Relaxed crystal structures

ErPd5As (P4/mmm), relaxed in r2SCAN:
{"group": "P4/mmm", "cell": {"a": 4.059, "c": 7.078}, "sites": [["Er", "1a", 0, 0, 0], ["Pd", "1c", 0.5, 0.5, 0], ["Pd", "4i", 0, 0.5, 0.29], ["As", "1d", 0.5, 0.5, 0.5]]}

Pd2GeAs (Pmn21), relaxed in r2SCAN:
{"group": "Pmn2_1", "cell": {"a": 3.674, "b": 5.762, "c": 6.289}, "sites": [["Pd", "2a", 0, 0.7636, 0.195], ["Pd", "2a", 0, 0.2504, 0.3031], ["Ge", "2a", 0, 0.9419, 0.5827], ["As", "2a", 0, 0.4416, 0.9224]]}

LiPd2As (Fm-3m), relaxed in PBEsol:
{"group": "Fm-3m", "cell": {"a": 6.044}, "sites": [["Li", "4b", 0.5, 0.5, 0.5], ["Pd", "8c", 0.25, 0.25, 0.25], ["As", "4a", 0, 0, 0]]}

PdZnAs (F-43m), relaxed in r2SCAN:
{"group": "F-43m", "cell": {"a": 5.934}, "sites": [["Zn", "4b", 0.5, 0.5, 0.5], ["Pd", "4c", 0.25, 0.25, 0.25], ["As", "4a", 0, 0, 0]]}

PdCdAs (F-43m), relaxed in r2SCAN:
{"group": "F-43m", "cell": {"a": 6.19}, "sites": [["Cd", "4b", 0.5, 0.5, 0.5], ["Pd", "4c", 0.25, 0.25, 0.25], ["As", "4a", 0, 0, 0]]}

PdGaAs (F-43m), relaxed in r2SCAN:
{"group": "F-43m", "cell": {"a": 6.005}, "sites": [["Ga", "4b", 0.5, 0.5, 0.5], ["Pd", "4c", 0.25, 0.25, 0.25], ["As", "4a", 0, 0, 0]]}

Pd4Zn2As (P4/mmm), relaxed in r2SCAN:
{"group": "P4/mmm", "cell": {"a": 4.022, "c": 6.598}, "sites": [["Zn", "1a", 0, 0, 0], ["Zn", "1c", 0.5, 0.5, 0], ["Pd", "4i", 0, 0.5, 0.2653], ["As", "1d", 0.5, 0.5, 0.5]]}

MgPdAs (I4/mmm), relaxed in r2SCAN:
{"group": "I4/mmm", "cell": {"a": 4.382, "c": 11.771}, "sites": [["Mg", "4d", 0, 0.5, 0.25], ["Pd", "4c", 0, 0.5, 0], ["As", "4e", 0, 0, 0.1246]]}

MgPdAs (I4/mmm), relaxed in PBEsol:
{"group": "I4/mmm", "cell": {"a": 4.139, "c": 12.195}, "sites": [["Mg", "4e", 0, 0, 0.1512], ["Pd", "4c", 0, 0.5, 0], ["As", "4e", 0, 0, 0.3693]]}

PdCdAs (I4/mmm), relaxed in r2SCAN:
{"group": "I4/mmm", "cell": {"a": 4.321, "c": 12.144}, "sites": [["Cd", "4e", 0, 0, 0.1524], ["Pd", "4c", 0, 0.5, 0], ["As", "4e", 0, 0, 0.3744]]}

PdHgAs (I4/mmm), relaxed in PBEsol:
{"group": "I4/mmm", "cell": {"a": 4.372, "c": 11.919}, "sites": [["Hg", "4e", 0, 0, 0.1559], ["Pd", "4c", 0, 0.5, 0], ["As", "4e", 0, 0, 0.3794]]}
